Relaxed structures from a DFT study of gaseous SiEt3; name: triethylsilicon

They can include metastable forms and fragments. An ion may have rearranged or come apart. Learned potentials proposed many of the starting structures.

The neutral form of SiEt3 (6 C, 15 H and 1 Si atoms, doublet), relaxed in ωB97X-D3(BJ):
22
pbc="F F F"
Si -0.331 -0.525 -0.584
C -1.413 -1.974 1.664
C -1.62 -0.738 0.78
H -2.191 -2.059 2.44
H -1.436 -2.901 1.068
H -0.438 -1.941 2.177
H -2.62 -0.76 0.315
H -1.6 0.18 1.398
C 0.446 1.49 -2.497
C -0.621 1.123 -1.459
H 0.232 2.454 -2.985
H 0.515 0.725 -3.288
H 1.444 1.569 -2.035
H -1.621 1.099 -1.926
H -0.677 1.905 -0.678
C 1.655 0.532 1.179
C 1.411 -0.58 0.147
H 0.95 0.459 2.023
H 2.674 0.488 1.597
H 1.525 1.531 0.732
H 1.573 -1.57 0.605
H 2.144 -0.507 -0.674

The cation of SiEt3 (6 C, 15 H and 1 Si atoms, charge +1, singlet), relaxed in ωB97X-D3(BJ):
22
pbc="F F F"
Si 0 0 0.001
C 0.173 2.647 -1.097
C 0.923 1.544 -0.336
H -0.723 2.98 -0.551
H 0.821 3.524 -1.234
H -0.142 2.309 -2.095
H 1.852 1.239 -0.858
H 1.288 1.898 0.65
C 2.273 -1.16 1.314
C 0.814 -1.379 0.886
H 2.655 -2.05 1.834
H 2.371 -0.307 2.002
H 2.927 -0.976 0.448
H 0.705 -2.267 0.232
H 0.161 -1.615 1.751
C -2.443 -1.49 -0.225
C -1.74 -0.163 -0.544
H -2.484 -1.678 0.858
H -1.935 -2.343 -0.7
H -3.477 -1.472 -0.597
H -2.277 0.704 -0.109
H -1.741 0.055 -1.631

The anion of SiEt3 (6 C, 15 H and 1 Si atoms, charge -1, singlet), relaxed in ωB97X-D3(BJ):
22
pbc="F F F"
Si -0.15 -0.604 -0.447
C -1.665 -1.326 1.959
C -1.366 -0.158 1.015
H -2.376 -1.07 2.769
H -2.087 -2.18 1.4
H -0.742 -1.694 2.443
H -2.313 0.203 0.573
H -0.949 0.694 1.592
C -1.242 1.568 -2.09
C -0.031 1.178 -1.236
H -1.152 2.57 -2.555
H -2.168 1.572 -1.488
H -1.398 0.834 -2.9
H 0.117 1.928 -0.431
H 0.881 1.214 -1.862
C 2.774 -0.778 -0.267
C 1.514 -0.545 0.574
H 2.879 -0.006 -1.049
H 3.71 -0.768 0.327
H 2.718 -1.749 -0.789
H 1.588 0.431 1.098
H 1.457 -1.316 1.365
